Relaxed structures: F-43m SiC(100) on P4/nmm Ba2OTe(001)

10 cells of SiC(100) on 4 of Ba2OTe(001), with [02-1] along [100]; the film is strained by +3.7% and +3.7% in the plane and −2.7% along its normal. The learned potential PET-MAD placed the film on the substrate, for up to three pairs of terminations. DFT then relaxed up to 6 Å on each side of the interface, with the rest of the substrate held and the rest of the film rigid, and the same atoms of each slab alone.

The interface (32 Ba, 90 C, 16 O, 90 Si and 16 Te atoms), relaxed in r2SCAN+rVV10:
244
Lattice="10.0835 0 0 0 10.0835 0 0 0 51.2" pbc="T T F"
Ba 0.003 2.524 6.65
Ba 5.045 2.524 6.65
Ba 0.003 7.565 6.65
Ba 5.045 7.565 6.65
Te 2.523 0.003 6.972
Te 7.565 0.003 6.972
Te 2.523 5.045 6.972
Te 7.565 5.045 6.972
O 0.005 2.526 9.03
O 5.047 2.526 9.03
O 0.005 7.567 9.03
O 5.047 7.567 9.03
Ba 5.036 0 9.936
Ba 10.078 0 9.936
Ba 2.514 2.521 9.931
Ba 7.556 2.521 9.931
Ba 5.036 5.042 9.936
Ba 10.078 5.042 9.936
Ba 2.514 7.563 9.931
Ba 7.556 7.563 9.931
O 2.521 0 10.812
O 7.563 0 10.812
O 2.521 5.042 10.812
O 7.563 5.042 10.812
Te 0 2.521 12.897
Te 5.042 2.521 12.897
Te 0 7.563 12.897
Te 5.042 7.563 12.897
Ba 2.521 0 13.251
Ba 7.563 0 13.251
Ba 2.521 5.042 13.251
Ba 7.563 5.042 13.251
Ba 0 2.521 16.566
Ba 5.042 2.521 16.566
Ba 0 7.563 16.566
Ba 5.042 7.563 16.566
Te 2.521 0 16.919
Te 7.563 0 16.919
Te 2.521 5.042 16.919
Te 7.563 5.042 16.919
O 0 2.521 19.004
O 5.042 2.521 19.004
O 0 7.563 19.004
O 5.042 7.563 19.004
Ba 9.992 5.049 19.696
Ba 4.921 0.018 19.909
Ba 10.025 0.034 19.922
Ba 7.476 2.524 19.87
Ba 2.519 2.574 19.937
Ba 5.001 5.072 19.925
Ba 2.545 7.576 19.884
Ba 7.451 7.626 19.919
O 7.613 5.109 20.733
O 7.472 0.049 20.807
O 2.228 5.097 20.81
O 2.339 0.004 20.89
Te 4.837 2.729 22.568
Te 4.955 7.503 22.611
Ba 7.437 4.806 23.234
Ba 6.988 0.32 23.289
Ba 2.377 5.216 23.342
Te 9.973 2.237 23.429
Ba 2.77 0.049 23.472
Te 9.186 8.537 24.814
C 9.015 2.213 25.416
C 5.128 9.955 25.47
C 2.941 3.761 25.574
C 7.05 5.823 25.589
C 0.991 7.882 25.574
Si 8.807 0.661 26.47
Si 9.687 3.574 26.547
Si 2.603 2.337 26.578
Si 0.555 6.295 26.596
Si 7.618 7.146 26.56
Si 4.761 8.723 26.638
Si 1.613 9.445 26.56
Si 5.538 1.066 26.668
Si 3.503 4.938 26.698
Si 6.731 4.635 26.768
C 7.206 0.882 27.579
C 1.065 2.853 27.646
C 2.13 5.876 27.624
C 6.166 7.904 27.607
C 3.131 8.868 27.619
C 0.079 9.973 27.62
C 4.135 1.831 27.675
C 8.161 3.877 27.715
C 5.107 4.815 27.696
C 9.151 6.874 27.679
Si 3.622 0.317 28.716
Si 0.576 1.367 28.698
Si 7.673 2.366 28.717
Si 1.598 4.336 28.702
Si 5.62 6.395 28.705
Si 2.619 7.383 28.675
Si 9.664 8.423 28.66
Si 6.689 9.42 28.684
Si 4.626 3.313 28.753
Si 8.661 5.395 28.755
C 1.1 7.907 29.738
C 2.102 0.837 29.762
C 9.164 1.845 29.788
C 6.15 2.84 29.784
C 3.109 3.851 29.782
C 0.101 4.875 29.782
C 7.131 5.891 29.782
C 4.118 6.887 29.763
C 8.167 8.912 29.763
C 5.152 9.908 29.759
Si 8.664 0.338 30.832
Si 5.642 1.335 30.835
Si 2.608 2.345 30.833
Si 9.672 3.357 30.834
Si 6.644 4.368 30.835
Si 3.619 5.371 30.828
Si 0.601 6.396 30.82
Si 7.651 7.4 30.83
Si 4.635 8.397 30.825
Si 1.601 9.405 30.818
C 7.151 0.837 31.891
C 4.125 1.846 31.891
C 1.101 2.854 31.891
C 8.159 3.862 31.891
C 5.134 4.871 31.891
C 2.109 5.879 31.891
C 9.167 6.888 31.891
C 6.142 7.896 31.891
C 3.117 8.904 31.891
C 0.092 9.913 31.891
Si 3.621 0.333 32.95
Si 0.596 1.342 32.95
Si 7.655 2.35 32.95
Si 4.63 3.358 32.95
Si 1.605 4.367 32.95
Si 8.663 5.375 32.95
Si 5.638 6.383 32.95
Si 2.613 7.392 32.95
Si 9.671 8.4 32.95
Si 6.646 9.409 32.95
C 2.109 0.837 34.009
C 9.167 1.846 34.009
C 6.142 2.854 34.009
C 3.117 3.862 34.009
C 0.092 4.871 34.009
C 7.151 5.879 34.009
C 4.125 6.888 34.009
C 1.101 7.896 34.009
C 8.159 8.904 34.009
C 5.134 9.913 34.009
Si 8.663 0.333 35.067
Si 5.638 1.342 35.067
Si 2.613 2.35 35.067
Si 9.671 3.358 35.067
Si 6.646 4.367 35.067
Si 3.621 5.375 35.067
Si 0.596 6.383 35.067
Si 7.655 7.392 35.067
Si 4.63 8.4 35.067
Si 1.605 9.409 35.067
C 7.151 0.837 36.126
C 4.125 1.846 36.126
C 1.101 2.854 36.126
C 8.159 3.862 36.126
C 5.134 4.871 36.126
C 2.109 5.879 36.126
C 9.167 6.888 36.126
C 6.142 7.896 36.126
C 3.117 8.904 36.126
C 0.092 9.913 36.126
Si 3.621 0.333 37.185
Si 0.596 1.342 37.185
Si 7.655 2.35 37.185
Si 4.63 3.358 37.185
Si 1.605 4.367 37.185
Si 8.663 5.375 37.185
Si 5.638 6.383 37.185
Si 2.613 7.392 37.185
Si 9.671 8.4 37.185
Si 6.646 9.409 37.185
C 2.109 0.837 38.243
C 9.167 1.846 38.243
C 6.142 2.854 38.243
C 3.117 3.862 38.243
C 0.092 4.871 38.243
C 7.151 5.879 38.243
C 4.125 6.888 38.243
C 1.101 7.896 38.243
C 8.159 8.904 38.243
C 5.134 9.913 38.243
Si 8.666 0.333 39.29
Si 5.638 1.343 39.29
Si 2.616 2.349 39.29
Si 9.672 3.359 39.29
Si 6.649 4.366 39.29
Si 3.621 5.376 39.29
Si 0.599 6.383 39.29
Si 7.655 7.393 39.29
Si 4.633 8.399 39.29
Si 1.605 9.41 39.29
C 7.153 0.839 40.35
C 1.103 2.856 40.35
C 5.136 4.872 40.35
C 9.169 6.889 40.35
C 3.119 8.906 40.35
C 4.128 1.848 40.364
C 8.161 3.865 40.364
C 2.111 5.882 40.364
C 6.144 7.898 40.364
C 0.094 9.915 40.364
Si 3.619 0.319 41.4
Si 0.604 1.361 41.403
Si 7.652 2.336 41.4
Si 4.638 3.377 41.403
Si 1.602 4.352 41.4
Si 8.671 5.394 41.403
Si 5.636 6.369 41.4
Si 2.621 7.411 41.403
Si 9.669 8.386 41.4
Si 6.654 9.428 41.403
C 2.113 0.839 42.469
C 9.166 1.849 42.47
C 6.146 2.855 42.469
C 3.116 3.865 42.47
C 0.096 4.872 42.469
C 7.149 5.882 42.47
C 4.13 6.889 42.469
C 1.099 7.899 42.47
C 8.163 8.905 42.469
C 5.133 9.915 42.47
Si 8.958 0.239 43.471
Si 5.351 1.442 43.474
Si 2.908 2.256 43.471
Si 9.384 3.458 43.474
Si 6.941 4.273 43.471
Si 3.334 5.475 43.474
Si 0.891 6.289 43.471
Si 7.367 7.492 43.474
Si 4.925 8.306 43.471
Si 1.317 9.508 43.474
C 4.138 1.876 44.608
C 8.172 3.893 44.608
C 2.122 5.91 44.608
C 6.155 7.926 44.608
C 0.105 9.943 44.608

The strained slab of F-43m SiC(100) alone (90 C and 90 Si atoms), relaxed in r2SCAN+rVV10:
180
Lattice="10.0835 0 0 0 10.0835 0 0 0 33.6" pbc="T T F"
C 8.954 1.935 7.224
C 2.905 3.951 7.224
C 6.937 5.968 7.224
C 0.886 7.986 7.224
C 4.921 10.001 7.224
Si 8.658 0.716 8.371
Si 5.415 1.071 8.371
Si 2.608 2.732 8.371
Si 9.449 3.088 8.371
Si 6.641 4.749 8.371
Si 3.398 5.104 8.372
Si 0.591 6.767 8.371
Si 7.432 7.121 8.371
Si 4.624 8.783 8.372
Si 1.381 9.138 8.371
C 7.035 0.884 9.375
C 4.016 1.91 9.376
C 0.985 2.901 9.376
C 8.049 3.927 9.375
C 5.018 4.917 9.375
C 1.999 5.944 9.375
C 9.051 6.934 9.376
C 6.032 7.96 9.376
C 3.001 8.951 9.376
C 10.065 9.977 9.376
Si 3.497 0.392 10.435
Si 0.492 1.394 10.445
Si 7.53 2.409 10.435
Si 4.526 3.411 10.445
Si 1.48 4.426 10.434
Si 8.559 5.427 10.445
Si 5.514 6.442 10.434
Si 2.509 7.444 10.445
Si 9.547 8.459 10.434
Si 6.542 9.461 10.445
C 1.996 0.893 11.505
C 9.051 1.902 11.499
C 6.029 2.909 11.505
C 3.001 3.92 11.499
C 10.063 4.926 11.505
C 7.034 5.936 11.499
C 4.013 6.943 11.504
C 0.984 7.953 11.499
C 8.046 8.96 11.505
C 5.018 9.969 11.499
Si 8.549 0.394 12.563
Si 5.521 1.394 12.563
Si 2.499 2.41 12.563
Si 9.555 3.41 12.563
Si 6.532 4.427 12.563
Si 3.505 5.427 12.563
Si 0.482 6.443 12.563
Si 7.538 7.444 12.563
Si 4.516 8.46 12.563
Si 1.488 9.461 12.563
C 7.035 0.894 13.625
C 4.01 1.902 13.625
C 0.985 2.911 13.625
C 8.043 3.919 13.625
C 5.018 4.927 13.625
C 1.993 5.936 13.625
C 9.052 6.944 13.625
C 6.027 7.952 13.625
C 3.002 8.961 13.625
C 10.06 9.969 13.625
Si 3.506 0.39 14.683
Si 0.481 1.398 14.683
Si 7.539 2.406 14.683
Si 4.514 3.415 14.683
Si 1.489 4.423 14.683
Si 8.547 5.431 14.683
Si 5.522 6.44 14.683
Si 2.497 7.448 14.683
Si 9.556 8.457 14.683
Si 6.531 9.465 14.683
C 1.993 0.894 15.742
C 9.052 1.902 15.742
C 6.027 2.911 15.742
C 3.002 3.919 15.742
C 10.06 4.927 15.742
C 7.035 5.936 15.742
C 4.01 6.944 15.742
C 0.985 7.952 15.742
C 8.043 8.961 15.742
C 5.018 9.969 15.742
Si 8.547 0.39 16.8
Si 5.522 1.398 16.8
Si 2.497 2.406 16.8
Si 9.556 3.415 16.8
Si 6.531 4.423 16.8
Si 3.506 5.431 16.8
Si 0.481 6.44 16.8
Si 7.539 7.448 16.8
Si 4.514 8.457 16.8
Si 1.489 9.465 16.8
C 7.035 0.894 17.859
C 4.01 1.902 17.859
C 0.985 2.911 17.859
C 8.043 3.919 17.859
C 5.018 4.927 17.859
C 1.993 5.936 17.859
C 9.052 6.944 17.859
C 6.027 7.952 17.859
C 3.002 8.961 17.859
C 10.06 9.969 17.859
Si 3.506 0.39 18.918
Si 0.481 1.398 18.918
Si 7.539 2.406 18.918
Si 4.514 3.415 18.918
Si 1.489 4.423 18.918
Si 8.547 5.431 18.918
Si 5.522 6.44 18.918
Si 2.497 7.448 18.918
Si 9.556 8.457 18.918
Si 6.531 9.465 18.918
C 1.993 0.894 19.976
C 9.052 1.902 19.976
C 6.027 2.911 19.976
C 3.002 3.919 19.976
C 10.06 4.927 19.976
C 7.035 5.936 19.976
C 4.01 6.944 19.976
C 0.985 7.952 19.976
C 8.043 8.961 19.976
C 5.018 9.969 19.976
Si 8.55 0.389 21.023
Si 5.523 1.399 21.023
Si 2.5 2.406 21.023
Si 9.556 3.416 21.023
Si 6.534 4.422 21.023
Si 3.506 5.433 21.023
Si 0.484 6.439 21.023
Si 7.539 7.449 21.023
Si 4.517 8.456 21.023
Si 1.489 9.466 21.023
C 7.037 0.895 22.083
C 4.012 1.905 22.097
C 0.987 2.912 22.083
C 8.045 3.921 22.097
C 5.02 4.929 22.083
C 1.995 5.938 22.097
C 9.054 6.945 22.083
C 6.029 7.955 22.097
C 3.004 8.962 22.083
C 10.062 9.972 22.097
Si 3.503 0.375 23.134
Si 0.489 1.417 23.136
Si 7.537 2.392 23.134
Si 4.522 3.434 23.136
Si 1.487 4.409 23.134
Si 8.556 5.451 23.136
Si 5.52 6.425 23.134
Si 2.505 7.467 23.136
Si 9.553 8.442 23.134
Si 6.539 9.484 23.136
C 1.997 0.895 24.202
C 9.05 1.905 24.203
C 6.031 2.912 24.202
C 3 3.922 24.203
C 10.064 4.928 24.202
C 7.034 5.939 24.203
C 4.014 6.945 24.202
C 0.984 7.955 24.203
C 8.048 8.962 24.202
C 5.017 9.972 24.203
Si 8.843 0.296 25.204
Si 5.235 1.498 25.207
Si 2.792 2.312 25.204
Si 9.268 3.515 25.207
Si 6.826 4.329 25.204
Si 3.218 5.532 25.207
Si 0.776 6.346 25.204
Si 7.252 7.548 25.207
Si 4.809 8.362 25.204
Si 1.202 9.565 25.207
C 4.023 1.933 26.341
C 8.056 3.949 26.341
C 2.006 5.966 26.341
C 6.039 7.983 26.341
C 10.073 9.999 26.341
